Relaxed structures from a DFT study of O3 adsorbed on bare monoclinic HfO2(-111)

They can include metastable forms and reference structures, such as a clean host or a free molecule. Learned potentials proposed many of the starting structures, and made any amorphous part.

A slab (Hf36O75), relaxed in r2SCAN+rVV10 with the first 36 atoms held:
111
Lattice="11.8704 0 0 -4.9449 11.0328 0 0 0 26" pbc="T T F"
O 7.925 3.174 5
O 2.319 6.852 5
O -3.286 10.529 5
O 10.59 0.415 5.448
O 4.985 4.093 5.448
O -0.62 7.771 5.448
O 4.385 0.5 5.553
O -1.22 4.177 5.553
O 5.045 7.855 5.553
O 8.164 0.628 5.949
Hf 9.442 2.306 5.904
O 2.559 4.306 5.949
Hf 3.837 5.984 5.904
O -3.046 7.983 5.949
Hf -1.768 9.662 5.904
O 1.771 1.988 6.135
O 8.036 5.665 6.135
O 2.431 9.343 6.135
Hf 3.791 2.556 6.16
Hf -1.815 6.234 6.16
Hf 4.451 9.911 6.16
Hf 6.25 0.095 6.445
Hf 0.579 0.316 6.425
Hf 0.645 3.773 6.445
Hf 6.844 3.994 6.425
Hf 6.91 7.45 6.445
Hf 1.239 7.671 6.425
O 5.826 2.099 6.943
O 0.221 5.776 6.943
O 6.486 9.454 6.943
O -0.571 2.208 7.154
O 5.695 5.886 7.154
O 0.089 9.564 7.154
O 8.513 3.061 7.492
O 2.908 6.738 7.492
O -2.697 10.416 7.492
O 3.743 2.917 8.13
O -1.865 6.582 8.136
O 4.408 10.29 8.114
O 6.638 0.192 8.493
O 1.036 3.861 8.502
O 7.304 7.534 8.492
O 0.229 0.276 8.722
O 6.497 3.957 8.724
O 0.887 7.621 8.738
Hf 5.483 2.029 9.028
Hf -0.119 5.707 9.034
Hf 6.153 9.382 9.037
O 4.865 7.783 9.12
O 4.21 0.438 9.167
O -1.393 4.107 9.172
Hf -0.282 2.242 9.307
Hf 5.979 5.938 9.265
Hf 0.377 9.611 9.276
Hf 8.536 3.562 9.48
Hf 2.939 7.231 9.495
Hf -2.68 10.88 9.479
O 9.665 1.679 9.646
O 4.048 5.361 9.608
O -1.547 9.031 9.59
Hf 8.374 0.078 9.725
Hf 2.771 3.775 9.743
Hf -2.841 7.455 9.758
O 1.792 1.844 10.039
O 2.417 9.206 10.033
O 8.021 5.535 10.054
O -3.966 9.272 10.247
O 7.228 1.952 10.268
O 1.619 5.6 10.287
O 4.52 2.887 10.641
O 5.057 10.106 10.603
O -1.091 6.545 10.664
O -0.164 2.905 11.303
O 6.035 6.54 11.255
O 0.454 10.163 11.273
O 8.872 3.62 11.594
O 3.234 7.27 11.609
O -2.304 10.96 11.591
O 8.071 0.06 11.836
O 2.434 3.671 11.849
O 0.09 0.262 11.858
O -3.162 7.431 11.857
Hf 1.533 1.669 12.224
Hf 7.621 2.045 12.308
Hf 7.667 5.557 12.333
Hf 2.012 5.687 12.332
Hf 2.117 9.164 12.323
Hf -3.583 9.461 12.372
O 6.509 3.861 12.54
Hf 5.182 10.672 12.542
Hf 4.495 3.27 12.601
Hf -1.114 6.957 12.621
O 0.899 7.483 12.583
Hf -1.277 3.556 12.78
Hf 5.077 7.248 12.848
O 5.764 1.536 12.902
O 6.396 8.974 12.879
Hf -0.47 10.846 12.893
O 0.135 5.136 12.972
O 9.519 1.71 13.2
O 3.895 5.321 13.192
O -1.624 8.973 13.159
O 3.344 1.711 13.272
O -2.332 5.395 13.291
O 3.963 9.078 13.282
O 0.296 2.448 13.841
O 6.587 6.358 13.755
O 1.053 9.969 13.767
O -3.577 10.953 14.003
O 0.025 0.237 14.478
O 0.082 1.519 14.964

A slab (Hf36O75), relaxed in r2SCAN+rVV10 with the first 36 atoms held:
111
Lattice="11.8704 0 0 -4.9449 11.0328 0 0 0 26" pbc="T T F"
O 7.925 3.174 5
O 2.319 6.852 5
O -3.286 10.529 5
O 10.59 0.415 5.448
O 4.985 4.093 5.448
O -0.62 7.771 5.448
O 4.385 0.5 5.553
O -1.22 4.177 5.553
O 5.045 7.855 5.553
O 8.164 0.628 5.949
Hf 9.442 2.306 5.904
O 2.559 4.306 5.949
Hf 3.837 5.984 5.904
O -3.046 7.983 5.949
Hf -1.768 9.662 5.904
O 1.771 1.988 6.135
O 8.036 5.665 6.135
O 2.431 9.343 6.135
Hf 3.791 2.556 6.16
Hf -1.815 6.234 6.16
Hf 4.451 9.911 6.16
Hf 6.25 0.095 6.445
Hf 0.579 0.316 6.425
Hf 0.645 3.773 6.445
Hf 6.844 3.994 6.425
Hf 6.91 7.45 6.445
Hf 1.239 7.671 6.425
O 5.826 2.099 6.943
O 0.221 5.776 6.943
O 6.486 9.454 6.943
O -0.571 2.208 7.154
O 5.695 5.886 7.154
O 0.089 9.564 7.154
O 8.513 3.061 7.492
O 2.908 6.738 7.492
O -2.697 10.416 7.492
O 3.74 2.893 8.13
O -1.866 6.583 8.133
O 4.396 10.257 8.126
O 6.637 0.183 8.496
O 1.034 3.86 8.494
O 7.299 7.533 8.498
O 0.226 0.265 8.734
O 6.495 3.942 8.734
O 0.887 7.62 8.734
Hf 5.488 2.02 9.032
Hf -0.123 5.705 9.033
Hf 6.149 9.381 9.044
O 4.212 0.431 9.202
O -1.397 4.112 9.167
O 4.875 7.782 9.191
Hf -0.289 2.242 9.267
Hf 5.983 5.919 9.272
Hf 0.376 9.599 9.275
Hf 8.541 3.546 9.497
Hf 2.935 7.219 9.498
Hf -2.675 10.877 9.502
O 9.65 1.675 9.595
O 4.037 5.349 9.567
O -1.559 9.025 9.582
Hf 8.379 0.072 9.743
Hf 2.771 3.765 9.729
Hf -2.842 7.442 9.753
O 1.771 1.835 10.035
O 8.032 5.522 10.048
O 2.42 9.195 10.046
O 7.223 1.919 10.281
O 1.613 5.596 10.278
O -3.98 9.275 10.274
O 4.523 2.891 10.642
O 5.136 10.209 10.63
O -1.093 6.551 10.656
O -0.225 2.812 11.254
O 5.996 6.373 11.28
O 0.411 10.091 11.283
O 8.837 3.578 11.614
O 3.222 7.242 11.612
O -2.378 10.928 11.64
O 2.434 3.682 11.82
O -3.184 7.377 11.847
O 8.039 0.006 11.852
O 0.143 0.175 12.317
Hf 1.453 1.789 12.27
Hf 7.609 2.015 12.325
Hf 7.679 5.475 12.348
Hf 2.009 5.679 12.33
Hf 2.073 9.133 12.344
Hf -3.608 9.376 12.382
Hf 4.476 3.231 12.611
O 6.496 3.798 12.644
Hf -1.136 6.907 12.623
O 0.883 7.462 12.622
Hf 5.099 10.577 12.633
O 6.34 8.826 12.741
O 5.709 1.477 12.842
Hf -1.189 3.473 12.85
O 0.119 5.134 12.901
Hf 5.072 7.153 12.862
Hf -0.522 10.826 12.875
O 9.483 1.634 13.212
O 3.87 5.276 13.221
O -1.677 8.93 13.19
O 3.281 1.7 13.304
O -2.327 5.357 13.316
O 3.917 9.011 13.333
O 0.329 2.514 13.75
O 6.6 6.303 13.771
O 0.998 9.952 13.777
O -3.685 10.397 14.477
O 6.027 10.815 14.774
O 0.312 -0.001 15.125

A slab (Hf36O75), relaxed in r2SCAN+rVV10 with the first 36 atoms held:
111
Lattice="11.8704 0 0 -4.9449 11.0328 0 0 0 26" pbc="T T F"
O 7.925 3.174 5
O 2.319 6.852 5
O -3.286 10.529 5
O 10.59 0.415 5.448
O 4.985 4.093 5.448
O -0.62 7.771 5.448
O 4.385 0.5 5.553
O -1.22 4.177 5.553
O 5.045 7.855 5.553
O 8.164 0.628 5.949
Hf 9.442 2.306 5.904
O 2.559 4.306 5.949
Hf 3.837 5.984 5.904
O -3.046 7.983 5.949
Hf -1.768 9.662 5.904
O 1.771 1.988 6.135
O 8.036 5.665 6.135
O 2.431 9.343 6.135
Hf 3.791 2.556 6.16
Hf -1.815 6.234 6.16
Hf 4.451 9.911 6.16
Hf 6.25 0.095 6.445
Hf 0.579 0.316 6.425
Hf 0.645 3.773 6.445
Hf 6.844 3.994 6.425
Hf 6.91 7.45 6.445
Hf 1.239 7.671 6.425
O 5.826 2.099 6.943
O 0.221 5.776 6.943
O 6.486 9.454 6.943
O -0.571 2.208 7.154
O 5.695 5.886 7.154
O 0.089 9.564 7.154
O 8.513 3.061 7.492
O 2.908 6.738 7.492
O -2.697 10.416 7.492
O 3.737 2.891 8.133
O -1.87 6.576 8.131
O 4.397 10.253 8.124
O 6.632 0.184 8.494
O 1.035 3.856 8.498
O 7.298 7.528 8.496
O 0.226 0.265 8.735
O 6.495 3.944 8.731
O 0.887 7.618 8.732
Hf 5.481 2.02 9.033
Hf -0.123 5.704 9.031
Hf 6.16 9.377 9.038
O 4.209 0.431 9.209
O -1.393 4.109 9.183
O 4.879 7.783 9.201
Hf -0.283 2.24 9.275
Hf 5.976 5.916 9.272
Hf 0.376 9.599 9.272
Hf 8.542 3.539 9.489
Hf 2.934 7.216 9.493
Hf -2.683 10.875 9.519
O 9.646 1.677 9.586
O 4.033 5.346 9.564
O -1.558 9.026 9.58
Hf 8.371 0.079 9.73
Hf 2.768 3.755 9.743
Hf -2.842 7.455 9.749
O 2.425 9.193 10.037
O 1.769 1.829 10.056
O 8.03 5.519 10.055
O 7.222 1.926 10.275
O 1.616 5.597 10.28
O -3.99 9.272 10.28
O 4.528 2.896 10.647
O -1.088 6.559 10.641
O 5.15 10.232 10.618
O -0.243 2.765 11.272
O 5.994 6.357 11.288
O 0.423 10.106 11.273
O 8.818 3.586 11.614
O 3.239 7.241 11.609
O -2.385 10.897 11.658
O 8.04 0.013 11.827
O 2.439 3.684 11.835
O -3.172 7.368 11.831
Hf 1.417 1.774 12.333
Hf 7.619 2.015 12.326
Hf 7.713 5.448 12.3
Hf 2.012 5.68 12.329
Hf 2.075 9.149 12.34
Hf -3.589 9.345 12.44
O 0.18 0.131 12.502
Hf 4.472 3.229 12.617
Hf -1.118 6.903 12.607
O 0.9 7.47 12.604
Hf 5.124 10.58 12.581
O 6.495 3.818 12.677
O 6.314 8.814 12.748
O 5.71 1.493 12.832
Hf 5.046 7.167 12.84
Hf -1.173 3.469 12.873
O 0.112 5.156 12.871
Hf -0.511 10.837 12.864
O 9.479 1.618 13.21
O 3.885 5.291 13.232
O -1.603 8.925 13.17
O 3.281 1.689 13.314
O -2.332 5.359 13.31
O 3.924 9.03 13.32
O 0.332 2.579 13.767
O 6.622 6.314 13.79
O 1.015 9.974 13.769
O 8.287 7.7 14.572
O -3.828 9.858 14.674
O -3.734 8.706 15.328

A slab (Hf36O75), relaxed in r2SCAN+rVV10 with the first 36 atoms held:
111
Lattice="11.8704 0 0 -4.9449 11.0328 0 0 0 26" pbc="T T F"
O 7.925 3.174 5
O 2.319 6.852 5
O -3.286 10.529 5
O 10.59 0.415 5.448
O 4.985 4.093 5.448
O -0.62 7.771 5.448
O 4.385 0.5 5.553
O -1.22 4.177 5.553
O 5.045 7.855 5.553
O 8.164 0.628 5.949
Hf 9.442 2.306 5.904
O 2.559 4.306 5.949
Hf 3.837 5.984 5.904
O -3.046 7.983 5.949
Hf -1.768 9.662 5.904
O 1.771 1.988 6.135
O 8.036 5.665 6.135
O 2.431 9.343 6.135
Hf 3.791 2.556 6.16
Hf -1.815 6.234 6.16
Hf 4.451 9.911 6.16
Hf 6.25 0.095 6.445
Hf 0.579 0.316 6.425
Hf 0.645 3.773 6.445
Hf 6.844 3.994 6.425
Hf 6.91 7.45 6.445
Hf 1.239 7.671 6.425
O 5.826 2.099 6.943
O 0.221 5.776 6.943
O 6.486 9.454 6.943
O -0.571 2.208 7.154
O 5.695 5.886 7.154
O 0.089 9.564 7.154
O 8.513 3.061 7.492
O 2.908 6.738 7.492
O -2.697 10.416 7.492
O 3.737 2.9 8.132
O -1.862 6.585 8.122
O 4.398 10.252 8.13
O 6.64 0.182 8.495
O 1.038 3.86 8.498
O 7.293 7.541 8.495
O 0.229 0.269 8.73
O 6.489 3.942 8.736
O 0.887 7.618 8.737
Hf 5.486 2.025 9.029
Hf -0.112 5.7 9.034
Hf 6.145 9.38 9.03
O 4.21 0.431 9.169
O -1.391 4.105 9.165
O 4.873 7.787 9.203
Hf -0.286 2.247 9.272
Hf 5.978 5.922 9.287
Hf 0.374 9.596 9.275
Hf 8.541 3.546 9.495
Hf 2.932 7.206 9.509
Hf -2.668 10.902 9.496
O 9.648 1.674 9.585
O 4.039 5.348 9.578
O -1.557 9.026 9.603
Hf 8.373 0.085 9.736
Hf -2.841 7.432 9.728
Hf 2.765 3.765 9.751
O 8.028 5.521 10.031
O 2.431 9.191 10.046
O 1.762 1.843 10.052
O 7.222 1.923 10.277
O 1.619 5.599 10.288
O -3.988 9.283 10.272
O 4.514 2.869 10.647
O -1.14 6.505 10.623
O 5.181 10.247 10.639
O -0.245 2.774 11.275
O 6.005 6.388 11.292
O 0.436 10.168 11.26
O 8.836 3.574 11.608
O -2.371 10.929 11.612
O 3.259 7.249 11.65
O 8.044 0.016 11.825
O 2.431 3.707 11.841
O -3.177 7.374 11.823
Hf 1.417 1.809 12.342
Hf 7.629 2.012 12.326
Hf 7.679 5.467 12.334
O 0.813 7.523 12.334
Hf 2.086 9.138 12.307
Hf -3.594 9.373 12.317
Hf 2.014 5.713 12.373
O 0.23 0.136 12.612
Hf 4.491 3.206 12.613
O 6.5 3.782 12.632
Hf -1.146 6.922 12.578
Hf 5.136 10.611 12.603
O 6.366 8.855 12.846
O 5.73 1.46 12.89
Hf -1.179 3.506 12.869
O 0.11 5.207 12.894
Hf 5.098 7.187 12.915
Hf -0.531 10.83 12.853
O 9.495 1.622 13.216
O 3.927 5.2 13.191
O -1.725 8.97 13.209
O 3.279 1.676 13.313
O -2.328 5.362 13.303
O 3.936 9.094 13.311
O 0.339 2.625 13.768
O 6.64 6.298 13.77
O 0.984 9.912 13.763
O 2.153 6.927 14.47
O 4.251 6.933 15.098
O 3.022 6.846 15.434

A slab (Hf36O75), relaxed in r2SCAN+rVV10 with the first 36 atoms held:
111
Lattice="11.8704 0 0 -4.9449 11.0328 0 0 0 26" pbc="T T F"
O 7.925 3.174 5
O 2.319 6.852 5
O -3.286 10.529 5
O 10.59 0.415 5.448
O 4.985 4.093 5.448
O -0.62 7.771 5.448
O 4.385 0.5 5.553
O -1.22 4.177 5.553
O 5.045 7.855 5.553
O 8.164 0.628 5.949
Hf 9.442 2.306 5.904
O 2.559 4.306 5.949
Hf 3.837 5.984 5.904
O -3.046 7.983 5.949
Hf -1.768 9.662 5.904
O 1.771 1.988 6.135
O 8.036 5.665 6.135
O 2.431 9.343 6.135
Hf 3.791 2.556 6.16
Hf -1.815 6.234 6.16
Hf 4.451 9.911 6.16
Hf 6.25 0.095 6.445
Hf 0.579 0.316 6.425
Hf 0.645 3.773 6.445
Hf 6.844 3.994 6.425
Hf 6.91 7.45 6.445
Hf 1.239 7.671 6.425
O 5.826 2.099 6.943
O 0.221 5.776 6.943
O 6.486 9.454 6.943
O -0.571 2.208 7.154
O 5.695 5.886 7.154
O 0.089 9.564 7.154
O 8.513 3.061 7.492
O 2.908 6.738 7.492
O -2.697 10.416 7.492
O 3.737 2.882 8.132
O -1.865 6.587 8.135
O 4.393 10.258 8.128
O 6.64 0.182 8.498
O 1.034 3.853 8.498
O 7.297 7.529 8.499
O 0.23 0.272 8.728
O 6.493 3.938 8.733
O 0.892 7.62 8.739
Hf 5.488 2.012 9.034
Hf -0.125 5.707 9.033
Hf 6.148 9.388 9.058
O 4.216 0.425 9.213
O -1.4 4.115 9.169
O 4.878 7.783 9.209
Hf -0.299 2.241 9.266
Hf 5.986 5.921 9.268
Hf 0.387 9.601 9.278
Hf 8.531 3.549 9.482
O 4.032 5.346 9.55
Hf 2.936 7.215 9.5
Hf -2.674 10.849 9.49
O 9.641 1.69 9.583
O -1.547 9.018 9.579
Hf 2.777 3.771 9.724
Hf 8.392 0.07 9.761
Hf -2.849 7.45 9.763
O 1.781 1.817 10.044
O 8.032 5.528 10.042
O 2.429 9.194 10.057
O 7.22 1.915 10.291
O 1.612 5.588 10.283
O -3.973 9.282 10.258
O 4.526 2.894 10.644
O 5.15 10.252 10.629
O -1.089 6.542 10.666
O -0.225 2.798 11.256
O 5.975 6.324 11.279
O 0.425 10.088 11.288
O 8.824 3.586 11.592
O 3.221 7.226 11.612
O -2.38 10.916 11.642
O 2.429 3.663 11.819
O 8.055 0.007 11.884
O -3.188 7.381 11.855
Hf 1.506 1.727 12.186
Hf 7.603 2.011 12.334
Hf 7.655 5.491 12.343
Hf 2.016 5.654 12.338
Hf 2.086 9.118 12.349
O 0.161 0.225 12.405
Hf -3.612 9.38 12.448
Hf 4.481 3.225 12.615
Hf -1.129 6.912 12.627
O 0.888 7.426 12.627
O 6.31 8.808 12.59
O 6.501 3.795 12.66
Hf 5.127 10.569 12.676
Hf -1.278 3.501 12.782
Hf 5.065 7.169 12.849
O 5.707 1.474 12.858
Hf -0.504 10.799 12.889
O 0.15 5.055 12.961
O -1.617 8.899 13.145
O 9.496 1.698 13.216
O 3.869 5.253 13.219
O 3.269 1.687 13.292
O -2.324 5.347 13.287
O 3.919 8.991 13.335
O 0.315 2.53 13.799
O 6.601 6.334 13.764
O 1.015 9.935 13.78
O -3.694 9.943 14.513
O 5.958 10.547 14.765
O -4.686 10.591 15.226
